Relaxed structures from a DFT study of the ligand transfer Cl* + Zn(C2H5)2 → C2H5* + ZnCl(C2H5), which hands C2H5 to a top Co atom (originally bonded to 5 Cl) on CoCl2(10-14)

They can include metastable forms and reference structures, such as a clean host or a free molecule. Learned potentials proposed many of the starting structures, and made any amorphous part.

A slab (4 C, 48 Cl, 24 Co, 10 H and 1 Zn atoms, net moment 72 μB), relaxed in r2SCAN+rVV10 with the first 18 atoms held:
87
Lattice="12.6963 0 0 4.9352 11.6979 0 0 0 25" pbc="T T F"
Cl 12.586 0.162 6.004
Cl 2.826 2.115 6
Cl 5.766 4.064 6.002
Cl 8.706 6.013 6.003
Cl 11.646 7.96 6.004
Cl 14.584 9.909 6.005
Cl 7.898 0.851 6.411
Cl 10.836 2.801 6.411
Cl 13.774 4.753 6.413
Cl 4.016 6.702 6.414
Cl 6.955 8.65 6.414
Cl 9.894 10.598 6.411
Co 10.335 0.365 6.519
Co 13.272 2.317 6.518
Co 3.514 4.268 6.518
Co 6.454 6.216 6.52
Co 9.395 8.165 6.52
Co 12.332 10.114 6.519
Co 7.796 1.005 8.821
Co 10.732 2.956 8.82
Co 13.667 4.923 8.825
Co 3.906 6.865 8.841
Co 6.841 8.813 8.824
Co 9.794 10.754 8.819
Cl 10.197 0.57 8.857
Cl 5.413 1.409 8.866
Cl 13.136 2.533 8.852
Cl 8.348 3.358 8.868
Cl 3.372 4.485 8.856
Cl 11.284 5.31 8.873
Cl 6.307 6.431 8.857
Cl 14.228 7.276 8.908
Cl 9.25 8.375 8.853
Cl 4.452 9.211 8.902
Cl 12.2 10.321 8.857
Cl 7.411 11.159 8.866
Cl 0.036 0 11.277
Cl 7.729 1.103 11.262
Co 5.353 1.506 11.309
Cl 2.956 1.947 11.289
Cl 10.663 3.047 11.262
Co 8.279 3.45 11.31
Cl 5.879 3.89 11.294
Cl 13.601 5.001 11.271
Co 11.215 5.391 11.316
Cl 8.806 5.828 11.296
Cl 3.848 6.954 11.302
Cl 11.738 7.768 11.294
Cl 6.794 8.905 11.265
Cl 9.736 10.853 11.261
Co 7.362 11.255 11.308
Co 14.152 7.363 11.36
Co 4.401 9.317 11.35
Cl 14.718 9.702 11.505
Co 12.614 0.218 13.603
Co 2.829 2.154 13.628
Co 5.75 4.091 13.633
Co 8.673 6.025 13.635
Co 11.59 7.967 13.621
Cl 5.256 1.66 13.728
Cl 8.172 3.592 13.73
Cl 11.084 5.519 13.734
Cl 7.289 11.427 13.726
Cl 13.964 7.406 13.79
Cl 4.446 9.501 13.773
Cl 10.337 0.493 13.95
Co 14.687 9.785 14.039
Cl 12.227 10.171 14.011
Cl 13.282 2.353 14.175
Cl 3.506 4.302 14.164
Cl 6.43 6.238 14.171
Cl 9.358 8.174 14.174
H 15.259 8.787 15.676
H 7.254 1.546 15.859
Zn 13.698 11.29 15.906
H 9.573 2.53 16.285
C 14.871 9.647 16.255
H 16.736 10.769 16.417
C 7.909 1.162 16.646
H 14.136 9.161 16.911
C 8.899 2.24 17.094
C 16.029 10.24 17.06
H 8.384 3.147 17.428
H 7.255 0.867 17.473
H 16.589 9.466 17.591
H 15.676 10.956 17.807
H 9.52 1.901 17.926

A slab (4 C, 48 Cl, 24 Co, 10 H and 1 Zn atoms, net moment 72 μB), relaxed in r2SCAN+rVV10 with the first 18 atoms held:
87
Lattice="12.6963 0 0 4.9352 11.6979 0 0 0 25" pbc="T T F"
Cl 12.586 0.162 6.004
Cl 2.826 2.115 6
Cl 5.766 4.064 6.002
Cl 8.706 6.013 6.003
Cl 11.646 7.96 6.004
Cl 14.584 9.909 6.005
Cl 7.898 0.851 6.411
Cl 10.836 2.801 6.411
Cl 13.774 4.753 6.413
Cl 4.016 6.702 6.414
Cl 6.955 8.65 6.414
Cl 9.894 10.598 6.411
Co 10.335 0.365 6.519
Co 13.272 2.317 6.518
Co 3.514 4.268 6.518
Co 6.454 6.216 6.52
Co 9.395 8.165 6.52
Co 12.332 10.114 6.519
Co 7.8 1 8.824
Co 10.733 2.954 8.822
Co 13.665 4.923 8.824
Co 3.907 6.863 8.841
Co 6.842 8.814 8.822
Co 9.795 10.752 8.819
Cl 10.2 0.566 8.858
Cl 5.415 1.407 8.861
Cl 13.133 2.531 8.852
Cl 8.352 3.354 8.871
Cl 3.37 4.483 8.854
Cl 11.282 5.312 8.879
Cl 6.31 6.431 8.855
Cl 14.227 7.277 8.915
Cl 9.254 8.375 8.852
Cl 4.451 9.212 8.905
Cl 12.201 10.317 8.858
Cl 7.409 11.161 8.869
Cl 7.732 1.096 11.263
Co 5.351 1.508 11.295
Cl 2.946 1.942 11.28
Cl 10.667 3.043 11.267
Co 8.285 3.443 11.312
Cl 5.887 3.89 11.287
Cl 13.596 4.99 11.266
Co 11.216 5.394 11.322
Cl 8.814 5.828 11.3
Cl 3.856 6.942 11.293
Cl 11.747 7.776 11.33
Cl 6.806 8.905 11.256
Co 4.406 9.311 11.348
Cl 9.736 10.851 11.26
Co 7.358 11.254 11.312
Cl 4.96 11.694 11.312
Co 14.159 7.353 11.366
Cl 14.728 9.688 11.567
Co 12.635 0.189 13.648
Co 2.828 2.156 13.618
Co 5.759 4.087 13.627
Co 8.683 6.03 13.637
Cl 5.248 1.657 13.698
Cl 8.181 3.586 13.729
Cl 11.086 5.509 13.746
Co 11.616 7.943 13.666
Cl 7.304 11.424 13.736
Cl 13.983 7.332 13.786
Cl 4.516 9.449 13.755
Co 14.775 9.665 14.121
Cl 10.381 0.378 14.179
Cl 13.283 2.348 14.173
Cl 3.515 4.299 14.163
Cl 6.443 6.233 14.173
Cl 9.376 8.176 14.184
Cl 12.313 10.105 14.202
H 15.48 8.505 15.613
H 7.215 1.842 15.86
Zn 13.869 10.924 16.188
C 15.092 9.287 16.289
H 6.13 0.607 16.469
H 16.949 10.413 16.496
C 6.931 1.291 16.757
H 14.393 8.719 16.917
C 16.264 9.827 17.113
C 8.127 0.549 17.348
H 6.51 2.012 17.467
H 8.918 1.255 17.621
H 4.147 9.017 17.564
H 15.926 10.476 17.925
H 7.842 0.039 18.274

A slab (4 C, 48 Cl, 24 Co, 10 H and 1 Zn atoms, net moment 72 μB), relaxed in r2SCAN+rVV10 with the first 18 atoms held:
87
Lattice="12.6963 0 0 4.9352 11.6979 0 0 0 25" pbc="T T F"
Cl 12.586 0.162 6.004
Cl 2.826 2.115 6
Cl 5.766 4.064 6.002
Cl 8.706 6.013 6.003
Cl 11.646 7.96 6.004
Cl 14.584 9.909 6.005
Cl 7.898 0.851 6.411
Cl 10.836 2.801 6.411
Cl 13.774 4.753 6.413
Cl 4.016 6.702 6.414
Cl 6.955 8.65 6.414
Cl 9.894 10.598 6.411
Co 10.335 0.365 6.519
Co 13.272 2.317 6.518
Co 3.514 4.268 6.518
Co 6.454 6.216 6.52
Co 9.395 8.165 6.52
Co 12.332 10.114 6.519
Co 7.799 1.001 8.823
Co 10.732 2.955 8.823
Co 13.665 4.924 8.825
Co 3.906 6.865 8.84
Co 6.841 8.814 8.822
Co 9.795 10.753 8.819
Cl 10.2 0.568 8.858
Cl 5.414 1.408 8.861
Cl 13.134 2.532 8.852
Cl 8.351 3.356 8.871
Cl 3.37 4.484 8.854
Cl 11.283 5.312 8.879
Cl 6.31 6.432 8.855
Cl 14.226 7.278 8.914
Cl 9.252 8.375 8.852
Cl 4.451 9.213 8.906
Cl 12.201 10.318 8.858
Cl 7.409 11.161 8.867
Cl 7.731 1.098 11.263
Co 5.351 1.509 11.294
Cl 2.948 1.944 11.281
Cl 10.667 3.044 11.267
Co 8.284 3.445 11.312
Cl 5.885 3.891 11.29
Cl 13.597 4.994 11.268
Co 11.217 5.394 11.324
Cl 8.813 5.829 11.302
Cl 3.855 6.942 11.294
Cl 11.745 7.777 11.33
Cl 6.804 8.905 11.258
Co 4.405 9.309 11.35
Cl 9.735 10.85 11.259
Co 7.358 11.256 11.309
Cl 4.961 11.694 11.306
Co 14.157 7.358 11.364
Cl 14.728 9.69 11.562
Co 12.63 0.192 13.641
Co 2.827 2.152 13.619
Co 5.758 4.085 13.63
Co 8.683 6.028 13.64
Cl 5.249 1.655 13.698
Cl 8.181 3.586 13.731
Cl 11.087 5.51 13.746
Co 11.614 7.949 13.666
Cl 7.302 11.423 13.732
Cl 13.98 7.341 13.788
Cl 4.51 9.456 13.76
Cl 10.37 0.393 14.142
Co 14.77 9.672 14.119
Cl 13.282 2.344 14.175
Cl 3.514 4.296 14.166
Cl 6.441 6.231 14.177
Cl 9.376 8.175 14.189
Cl 12.304 10.116 14.195
H 15.457 8.53 15.634
H 7.135 1.867 15.853
Zn 13.863 10.984 16.149
C 15.07 9.332 16.288
H 16.938 10.442 16.486
H 6.112 0.648 16.589
C 6.926 1.347 16.789
H 14.359 8.786 16.922
C 16.24 9.88 17.11
C 8.173 0.637 17.312
H 8.972 1.362 17.498
H 6.554 2.091 17.502
H 4.109 9.076 17.588
H 15.9 10.553 17.901
H 7.966 0.16 18.275

A slab (48 Cl and 24 Co atoms, net moment 72 μB), relaxed in r2SCAN+rVV10 with the first 18 atoms held:
72
Lattice="12.6963 0 0 4.9352 11.6979 0 0 0 25" pbc="T T F"
Cl 12.586 0.162 6.004
Cl 2.826 2.115 6
Cl 5.766 4.064 6.002
Cl 8.706 6.013 6.003
Cl 11.646 7.96 6.004
Cl 14.584 9.909 6.005
Cl 7.898 0.851 6.411
Cl 10.836 2.801 6.411
Cl 13.774 4.753 6.413
Cl 4.016 6.702 6.414
Cl 6.955 8.65 6.414
Cl 9.894 10.598 6.411
Co 10.335 0.365 6.519
Co 13.272 2.317 6.518
Co 3.514 4.268 6.518
Co 6.454 6.216 6.52
Co 9.395 8.165 6.52
Co 12.332 10.114 6.519
Co 7.793 1.01 8.823
Co 10.73 2.96 8.823
Co 13.672 4.907 8.827
Co 3.912 6.859 8.826
Co 6.852 8.804 8.827
Co 9.79 10.757 8.824
Cl 10.195 0.576 8.854
Cl 5.411 1.409 8.878
Cl 13.136 2.526 8.854
Cl 8.35 3.357 8.882
Cl 3.377 4.475 8.854
Cl 11.29 5.309 8.877
Cl 6.316 6.424 8.856
Cl 14.227 7.258 8.881
Cl 9.255 8.374 8.855
Cl 4.471 9.207 8.882
Cl 12.193 10.325 8.854
Cl 7.409 11.156 8.878
Cl 7.732 1.098 11.27
Co 5.35 1.502 11.325
Cl 2.948 1.935 11.297
Cl 10.672 3.051 11.27
Co 8.293 3.444 11.332
Cl 5.887 3.882 11.299
Cl 13.608 4.999 11.271
Co 11.224 5.404 11.322
Cl 8.823 5.832 11.298
Cl 3.851 6.948 11.272
Co 14.167 7.347 11.327
Cl 11.763 7.784 11.299
Cl 6.792 8.899 11.271
Co 4.411 9.296 11.329
Cl 14.703 9.73 11.294
Cl 9.73 10.849 11.27
Co 7.348 11.25 11.324
Cl 4.945 11.68 11.298
Co 12.568 0.189 13.635
Co 2.81 2.141 13.634
Co 5.749 4.092 13.635
Co 8.687 6.042 13.634
Co 11.631 7.987 13.638
Co 14.559 9.95 13.626
Cl 5.247 1.655 13.737
Cl 8.186 3.606 13.741
Cl 11.126 5.552 13.734
Cl 14.064 7.507 13.739
Cl 4.303 9.457 13.741
Cl 7.247 11.402 13.735
Cl 10.314 0.401 14.138
Cl 13.257 2.341 14.149
Cl 3.498 4.294 14.146
Cl 6.435 6.246 14.144
Cl 12.312 10.146 14.142
Cl 9.38 8.191 14.15

A slab (2 C, 47 Cl, 24 Co and 5 H atoms, net moment 70 μB), relaxed in r2SCAN+rVV10 with the first 18 atoms held:
78
Lattice="12.6963 0 0 4.9352 11.6979 0 0 0 25" pbc="T T F"
Cl 12.586 0.162 6.004
Cl 2.826 2.115 6
Cl 5.766 4.064 6.002
Cl 8.706 6.013 6.003
Cl 11.646 7.96 6.004
Cl 14.584 9.909 6.005
Cl 7.898 0.851 6.411
Cl 10.836 2.801 6.411
Cl 13.774 4.753 6.413
Cl 4.016 6.702 6.414
Cl 6.955 8.65 6.414
Cl 9.894 10.598 6.411
Co 10.335 0.365 6.519
Co 13.272 2.317 6.518
Co 3.514 4.268 6.518
Co 6.454 6.216 6.52
Co 9.395 8.165 6.52
Co 12.332 10.114 6.519
Co 7.789 1.007 8.813
Cl 13.138 2.527 8.849
Co 10.732 2.95 8.811
Co 13.677 4.903 8.813
Co 3.922 6.86 8.833
Co 6.835 8.842 8.845
Co 9.774 10.764 8.836
Cl 10.193 0.567 8.852
Cl 5.416 1.415 8.871
Cl 8.354 3.365 8.863
Cl 3.383 4.484 8.857
Cl 11.29 5.304 8.863
Cl 6.312 6.45 8.864
Cl 14.236 7.264 8.885
Cl 9.235 8.378 8.861
Cl 4.435 9.216 8.862
Cl 12.192 10.321 8.855
Cl 7.404 11.163 8.905
Cl 12.663 0.022 11.196
Cl 7.761 1.107 11.251
Co 5.369 1.496 11.317
Cl 2.991 1.962 11.316
Cl 10.672 3.038 11.257
Co 8.288 3.46 11.3
Cl 5.906 3.9 11.306
Cl 13.614 4.969 11.252
Co 11.23 5.371 11.297
Cl 8.833 5.842 11.298
Cl 3.855 6.988 11.301
Co 14.165 7.315 11.306
Cl 11.763 7.747 11.265
Cl 6.714 8.947 11.33
Co 4.356 9.383 11.268
Cl 9.74 10.853 11.269
Co 7.319 11.331 11.409
Cl 14.669 9.678 11.504
Co 0.465 0.125 13.407
Co 2.797 2.008 13.643
Co 5.718 4.023 13.643
Co 8.65 5.99 13.631
Co 11.598 7.899 13.574
Cl 5.37 1.629 13.728
Cl 8.228 3.589 13.734
Cl 11.119 5.504 13.722
Cl 14.02 7.281 13.765
Cl 16.847 9.846 13.873
Cl 12.363 10.1 13.939
Cl 7.57 11.3 13.897
Co 14.548 9.557 13.986
Cl 13.246 2.242 14.167
Cl 3.495 4.164 14.237
Cl 6.412 6.183 14.187
Cl 9.393 8.132 14.19
C 14.62 9.673 15.962
H 15.542 9.103 16.087
H 14.796 10.749 16.057
H 13.237 8.109 16.5
H 12.58 9.75 16.679
C 13.477 9.14 16.764
H 13.781 9.127 17.819

A slab (2 C, 47 Cl, 24 Co and 5 H atoms, net moment 72 μB), relaxed in r2SCAN+rVV10 with the first 18 atoms held:
78
Lattice="12.6963 0 0 4.9352 11.6979 0 0 0 27.5" pbc="T T F"
Cl 12.586 0.162 6.004
Cl 2.826 2.115 6
Cl 5.766 4.064 6.002
Cl 8.706 6.013 6.003
Cl 11.646 7.96 6.004
Cl 14.584 9.909 6.005
Cl 7.898 0.851 6.411
Cl 10.836 2.801 6.411
Cl 13.774 4.753 6.413
Cl 4.016 6.702 6.414
Cl 6.955 8.65 6.414
Cl 9.894 10.598 6.411
Co 10.335 0.365 6.519
Co 13.272 2.317 6.518
Co 3.514 4.268 6.518
Co 6.454 6.216 6.52
Co 9.395 8.165 6.52
Co 12.332 10.114 6.519
Co 7.794 1.001 8.823
Cl 13.129 2.518 8.846
Co 10.727 2.951 8.817
Co 13.667 4.909 8.816
Co 3.914 6.872 8.838
Co 6.845 8.815 8.836
Co 9.792 10.754 8.825
Cl 10.191 0.567 8.856
Cl 5.413 1.408 8.865
Cl 8.342 3.353 8.878
Cl 3.38 4.485 8.851
Cl 11.278 5.305 8.868
Cl 6.319 6.436 8.858
Cl 14.231 7.264 8.913
Cl 9.254 8.378 8.86
Cl 4.466 9.217 8.913
Cl 12.194 10.318 8.859
Cl 7.411 11.16 8.883
Cl 13.596 4.947 11.234
Cl 0.014 0.001 11.31
Cl 7.719 1.099 11.281
Co 5.338 1.528 11.298
Cl 2.946 1.958 11.27
Cl 10.653 3.025 11.254
Co 8.28 3.452 11.321
Cl 5.89 3.908 11.276
Co 11.222 5.363 11.309
Cl 8.83 5.834 11.319
Cl 3.874 6.956 11.291
Cl 6.79 8.919 11.294
Cl 9.733 10.865 11.279
Co 7.345 11.27 11.327
Co 14.178 7.305 11.371
Cl 11.756 7.74 11.368
Co 4.399 9.314 11.381
Cl 14.689 9.704 11.399
Co 12.651 0.305 13.644
Co 2.869 2.254 13.602
Co 5.8 4.199 13.605
H 12.281 9.709 13.567
Cl 5.227 1.724 13.707
Cl 8.159 3.606 13.746
Cl 11.115 5.39 13.74
Co 8.764 6.05 13.66
Cl 14.078 7.203 13.728
Co 11.804 7.748 13.729
Co 14.69 10.181 13.726
Cl 7.273 11.461 13.738
Cl 4.317 9.546 13.808
Cl 10.442 0.664 14.134
Cl 13.354 2.466 14.148
Cl 3.573 4.405 14.133
Cl 6.529 6.338 14.146
Cl 9.603 8.147 14.283
C 12.853 9.922 14.507
H 7.395 0.321 14.631
H 12.878 9.046 15.174
C 12.224 11.107 15.219
H 11.156 10.968 15.418
H 12.723 11.278 16.175

A slab (2 C, 47 Cl, 24 Co and 5 H atoms, net moment 72 μB), relaxed in r2SCAN+rVV10 with the first 18 atoms held:
78
Lattice="12.6963 0 0 4.9352 11.6979 0 0 0 27.5" pbc="T T F"
Cl 12.586 0.162 6.004
Cl 2.826 2.115 6
Cl 5.766 4.064 6.002
Cl 8.706 6.013 6.003
Cl 11.646 7.96 6.004
Cl 14.584 9.909 6.005
Cl 7.898 0.851 6.411
Cl 10.836 2.801 6.411
Cl 13.774 4.753 6.413
Cl 4.016 6.702 6.414
Cl 6.955 8.65 6.414
Cl 9.894 10.598 6.411
Co 10.335 0.365 6.519
Co 13.272 2.317 6.518
Co 3.514 4.268 6.518
Co 6.454 6.216 6.52
Co 9.395 8.165 6.52
Co 12.332 10.114 6.519
Co 7.797 1.008 8.818
Co 10.734 2.959 8.827
Co 13.668 4.919 8.837
Co 3.901 6.865 8.845
Co 6.839 8.805 8.821
Cl 12.202 10.325 8.85
Co 9.799 10.755 8.806
Cl 10.202 0.579 8.856
Cl 5.414 1.415 8.873
Cl 13.138 2.531 8.858
Cl 8.349 3.358 8.878
Cl 3.373 4.479 8.86
Cl 11.286 5.305 8.887
Cl 6.305 6.424 8.858
Cl 14.223 7.261 8.905
Cl 9.25 8.373 8.85
Cl 4.461 9.205 8.915
Cl 7.41 11.16 8.857
Cl 9.767 10.845 11.232
Cl 0.053 0.003 11.336
Cl 7.733 1.1 11.268
Co 5.358 1.501 11.318
Cl 2.948 1.915 11.332
Cl 10.664 3.044 11.28
Co 8.283 3.454 11.319
Cl 5.874 3.877 11.299
Cl 13.602 5.017 11.296
Co 11.219 5.403 11.336
Cl 8.806 5.822 11.303
Cl 3.842 6.957 11.311
Cl 11.732 7.777 11.302
Cl 6.803 8.9 11.259
Cl 14.714 9.749 11.296
Co 7.397 11.23 11.277
Co 14.155 7.383 11.375
Co 4.401 9.3 11.395
H 10.935 0.382 13.614
Co 5.682 4.078 13.632
Co 8.615 5.985 13.643
Co 11.509 7.975 13.644
Co 14.219 10.101 13.588
Co 5.205 11.628 13.642
Co 2.857 2.08 13.679
Cl 8.165 3.587 13.745
Cl 11.098 5.539 13.744
Cl 7.514 11.293 13.726
H 9.286 0.866 13.845
Cl 5.276 1.668 13.762
Cl 13.976 7.635 13.776
Cl 4.44 9.477 13.804
Cl 3.42 4.263 14.141
Cl 11.945 10.171 14.102
C 10.021 0.132 14.203
Cl 6.357 6.203 14.157
Cl 9.247 8.113 14.186
Cl 13.312 2.069 14.374
C 10.247 0.284 15.697
H 10.588 1.289 15.972
H 15.925 11.27 16.074
H 9.32 0.098 16.245

A slab (2 C, 47 Cl, 24 Co and 5 H atoms, net moment 72 μB), relaxed in r2SCAN+rVV10 with the first 18 atoms held:
78
Lattice="12.6963 0 0 4.9352 11.6979 0 0 0 27.5" pbc="T T F"
Cl 12.586 0.162 6.004
Cl 2.826 2.115 6
Cl 5.766 4.064 6.002
Cl 8.706 6.013 6.003
Cl 11.646 7.96 6.004
Cl 14.584 9.909 6.005
Cl 7.898 0.851 6.411
Cl 10.836 2.801 6.411
Cl 13.774 4.753 6.413
Cl 4.016 6.702 6.414
Cl 6.955 8.65 6.414
Cl 9.894 10.598 6.411
Co 10.335 0.365 6.519
Co 13.272 2.317 6.518
Co 3.514 4.268 6.518
Co 6.454 6.216 6.52
Co 9.395 8.165 6.52
Co 12.332 10.114 6.519
Co 7.798 1.008 8.818
Co 10.735 2.959 8.827
Co 13.668 4.92 8.837
Co 3.901 6.865 8.845
Co 6.84 8.806 8.821
Cl 12.201 10.325 8.85
Co 9.799 10.757 8.806
Cl 10.202 0.579 8.855
Cl 5.415 1.416 8.873
Cl 13.138 2.531 8.858
Cl 8.35 3.358 8.877
Cl 3.372 4.48 8.86
Cl 11.286 5.306 8.886
Cl 6.305 6.424 8.858
Cl 14.223 7.262 8.902
Cl 9.25 8.374 8.85
Cl 4.462 9.206 8.915
Cl 7.41 11.161 8.857
Cl 9.766 10.847 11.232
Cl 0.055 0.004 11.335
Cl 7.734 1.1 11.268
Co 5.36 1.502 11.319
Cl 2.949 1.917 11.33
Cl 10.665 3.044 11.279
Co 8.283 3.457 11.317
Cl 5.875 3.879 11.298
Cl 13.602 5.021 11.296
Co 11.22 5.402 11.336
Cl 8.806 5.824 11.302
Cl 3.839 6.959 11.312
Cl 11.729 7.779 11.301
Cl 6.806 8.901 11.259
Cl 14.713 9.752 11.297
Co 7.397 11.233 11.277
Co 14.151 7.388 11.372
Co 4.404 9.301 11.395
H 10.933 0.371 13.612
Co 5.677 4.078 13.63
Co 8.614 5.982 13.642
Co 11.506 7.977 13.643
Co 14.204 10.107 13.583
Co 5.203 11.628 13.642
Co 2.853 2.081 13.677
Cl 8.167 3.587 13.742
Cl 11.099 5.54 13.742
Cl 7.514 11.298 13.728
Cl 5.277 1.672 13.763
Cl 13.97 7.643 13.775
Cl 4.446 9.476 13.802
H 9.29 0.871 13.857
Cl 3.415 4.265 14.138
Cl 11.933 10.175 14.099
C 10.02 0.128 14.207
Cl 6.357 6.2 14.16
Cl 9.245 8.111 14.186
Cl 13.305 2.075 14.362
C 10.258 0.272 15.7
H 10.607 1.274 15.976
H 15.932 11.252 16.069
H 9.333 0.092 16.253

A slab (2 C, 47 Cl, 24 Co and 5 H atoms, net moment 70 μB), relaxed in r2SCAN+rVV10 with the first 18 atoms held:
78
Lattice="12.6963 0 0 4.9352 11.6979 0 0 0 27.5" pbc="T T F"
Cl 12.586 0.162 6.004
Cl 2.826 2.115 6
Cl 5.766 4.064 6.002
Cl 8.706 6.013 6.003
Cl 11.646 7.96 6.004
Cl 14.584 9.909 6.005
Cl 7.898 0.851 6.411
Cl 10.836 2.801 6.411
Cl 13.774 4.753 6.413
Cl 4.016 6.702 6.414
Cl 6.955 8.65 6.414
Cl 9.894 10.598 6.411
Co 10.335 0.365 6.519
Co 13.272 2.317 6.518
Co 3.514 4.268 6.518
Co 6.454 6.216 6.52
Co 9.395 8.165 6.52
Co 12.332 10.114 6.519
Co 7.784 1.017 8.798
Co 10.734 2.956 8.819
Co 13.677 4.916 8.828
Co 6.829 8.802 8.84
Cl 12.199 10.326 8.849
Co 9.794 10.749 8.811
Cl 10.191 0.578 8.853
Cl 5.399 1.414 8.87
Cl 13.137 2.528 8.854
Cl 8.348 3.371 8.87
Cl 3.379 4.488 8.86
Cl 11.289 5.305 8.892
Cl 6.311 6.42 8.861
Co 3.916 6.886 8.851
Cl 14.228 7.268 8.901
Cl 9.25 8.37 8.856
Cl 4.466 9.223 8.898
Cl 7.411 11.149 8.879
Cl 7.721 1.111 11.231
Cl 9.775 10.831 11.244
Cl 0.018 0.02 11.292
Co 5.346 1.493 11.311
Cl 10.661 3.031 11.27
Co 8.278 3.464 11.301
Cl 5.874 3.879 11.322
Cl 13.618 4.99 11.275
Co 11.24 5.38 11.334
Cl 8.828 5.825 11.33
Cl 3.858 6.993 11.315
Co 14.182 7.36 11.345
Cl 11.758 7.758 11.349
Cl 6.771 8.884 11.296
Co 7.386 11.193 11.301
Cl 2.95 1.891 11.36
Co 4.374 9.38 11.396
Cl 14.656 9.752 11.358
H 10.631 0.43 13.279
H 8.873 0.541 13.527
Co 5.224 11.62 13.568
Co 2.875 2.016 13.704
Cl 8.201 3.555 13.743
Co 5.734 4.048 13.656
Co 8.696 5.98 13.668
Co 11.662 7.881 13.691
Co 14.517 9.898 13.7
Cl 7.507 11.228 13.748
Cl 5.317 1.611 13.756
Cl 11.147 5.463 13.756
Cl 14.092 7.452 13.761
C 9.8 0.134 13.931
Cl 4.125 9.606 13.914
Cl 3.485 4.189 14.217
Cl 6.441 6.182 14.201
Cl 9.416 8.097 14.244
Cl 13.311 2.041 14.348
Cl 12.333 10.031 14.263
C 9.998 0.433 15.392
H 10.112 1.517 15.525
H 15.831 11.665 15.805
H 9.138 0.124 15.988

A slab (2 C, 47 Cl, 24 Co and 5 H atoms, net moment 70 μB), relaxed in r2SCAN+rVV10 with the first 18 atoms held:
78
Lattice="12.6963 0 0 4.9352 11.6979 0 0 0 27.5" pbc="T T F"
Cl 12.586 0.162 6.004
Cl 2.826 2.115 6
Cl 5.766 4.064 6.002
Cl 8.706 6.013 6.003
Cl 11.646 7.96 6.004
Cl 14.584 9.909 6.005
Cl 7.898 0.851 6.411
Cl 10.836 2.801 6.411
Cl 13.774 4.753 6.413
Cl 4.016 6.702 6.414
Cl 6.955 8.65 6.414
Cl 9.894 10.598 6.411
Co 10.335 0.365 6.519
Co 13.272 2.317 6.518
Co 3.514 4.268 6.518
Co 6.454 6.216 6.52
Co 9.395 8.165 6.52
Co 12.332 10.114 6.519
Co 7.795 1.01 8.83
Co 10.729 2.963 8.826
Co 13.666 4.914 8.827
Co 3.908 6.855 8.822
Co 6.847 8.81 8.824
Co 9.793 10.761 8.826
Cl 10.194 0.582 8.859
Cl 5.411 1.414 8.89
Cl 13.126 2.525 8.857
Cl 8.344 3.366 8.871
Cl 3.37 4.467 8.852
Cl 11.283 5.312 8.883
Cl 6.319 6.426 8.852
Cl 14.227 7.259 8.876
Cl 9.256 8.384 8.855
Cl 4.468 9.207 8.867
Cl 12.195 10.332 8.858
Cl 7.408 11.164 8.889
Cl 7.731 1.129 11.29
Co 5.346 1.51 11.335
Cl 2.927 1.922 11.329
Cl 10.648 3.065 11.284
Co 8.266 3.494 11.302
Cl 5.859 3.898 11.284
Cl 13.599 5.004 11.269
Co 11.227 5.421 11.331
Cl 8.824 5.868 11.28
Cl 3.863 6.92 11.252
Co 14.178 7.378 11.327
Cl 11.774 7.796 11.322
Cl 6.783 8.899 11.267
Co 4.37 9.282 11.305
Cl 9.735 10.857 11.278
Co 7.349 11.235 11.328
Cl 4.934 11.662 11.345
Cl 14.715 9.723 11.355
H 10.605 0.308 13.252
Co 5.733 4.186 13.608
Co 8.696 6.144 13.609
Co 12.74 0.109 13.686
Co 2.827 2.158 13.659
Cl 8.141 3.712 13.719
Cl 14.125 7.424 13.74
Co 11.715 7.993 13.665
Cl 4.311 9.356 13.73
Cl 5.25 1.696 13.753
Cl 11.108 5.563 13.75
Cl 7.314 11.366 13.775
Co 14.738 9.755 13.86
Cl 3.484 4.323 14.148
Cl 6.43 6.345 14.106
Cl 9.446 8.262 14.145
Cl 13.253 2.284 14.218
Cl 12.531 10.069 14.236
C 15.273 11.593 14.248
H 8.504 1.012 14.437
H 16.189 11.462 14.888
C 9.421 0.836 14.998
H 9.903 1.804 15.168
H 9.142 0.422 15.969

A slab (2 C, 47 Cl, 24 Co and 5 H atoms, net moment 70 μB), relaxed in r2SCAN+rVV10 with the first 18 atoms held:
78
Lattice="12.6963 0 0 4.9352 11.6979 0 0 0 27.5" pbc="T T F"
Cl 12.586 0.162 6.004
Cl 2.826 2.115 6
Cl 5.766 4.064 6.002
Cl 8.706 6.013 6.003
Cl 11.646 7.96 6.004
Cl 14.584 9.909 6.005
Cl 7.898 0.851 6.411
Cl 10.836 2.801 6.411
Cl 13.774 4.753 6.413
Cl 4.016 6.702 6.414
Cl 6.955 8.65 6.414
Cl 9.894 10.598 6.411
Co 10.335 0.365 6.519
Co 13.272 2.317 6.518
Co 3.514 4.268 6.518
Co 6.454 6.216 6.52
Co 9.395 8.165 6.52
Co 12.332 10.114 6.519
Co 7.798 1.016 8.814
Co 10.74 2.967 8.82
Co 13.671 4.922 8.837
Co 3.886 6.858 8.849
Co 6.838 8.803 8.821
Co 9.797 10.754 8.814
Cl 10.194 0.574 8.855
Cl 5.411 1.415 8.868
Cl 13.142 2.528 8.854
Cl 8.35 3.368 8.88
Cl 3.381 4.481 8.86
Cl 11.298 5.312 8.877
Cl 6.3 6.428 8.862
Cl 14.216 7.269 8.891
Cl 9.245 8.374 8.851
Cl 4.449 9.203 8.905
Cl 12.2 10.331 8.853
Cl 7.415 11.154 8.87
Cl 11.703 7.85 11.197
Cl 7.724 1.104 11.262
Co 5.348 1.521 11.299
Cl 2.953 1.94 11.298
Cl 10.676 3.033 11.253
Co 8.304 3.45 11.318
Cl 5.891 3.895 11.311
Cl 13.633 5.009 11.295
Co 11.271 5.408 11.332
Cl 3.8 6.967 11.326
Co 14.067 7.387 11.348
Cl 6.798 8.888 11.268
Co 4.406 9.288 11.342
Cl 9.747 10.856 11.264
Co 7.372 11.239 11.302
Cl 4.982 11.673 11.271
Cl 8.844 5.825 11.354
Cl 14.724 9.75 11.489
Co 11.554 7.486 13.43
Co 12.584 0.165 13.576
Co 2.812 2.121 13.632
Co 5.742 4.079 13.642
Cl 5.255 1.643 13.739
Co 8.714 5.937 13.686
Cl 7.294 11.396 13.72
Cl 8.164 3.537 13.757
Cl 11.117 5.252 13.784
Cl 4.463 9.454 13.812
Cl 10.265 0.364 13.864
Cl 13.841 7.729 13.857
Co 14.799 9.841 13.926
Cl 13.253 2.274 14.199
Cl 3.49 4.273 14.174
Cl 6.469 6.208 14.208
Cl 9.531 8.063 14.277
C 14.529 9.926 15.886
H 13.479 10.241 15.892
H 14.62 8.86 16.097
H 10.358 0.131 16.585
H 16.491 10.52 16.553
C 15.441 10.762 16.73
H 15.243 10.531 17.785
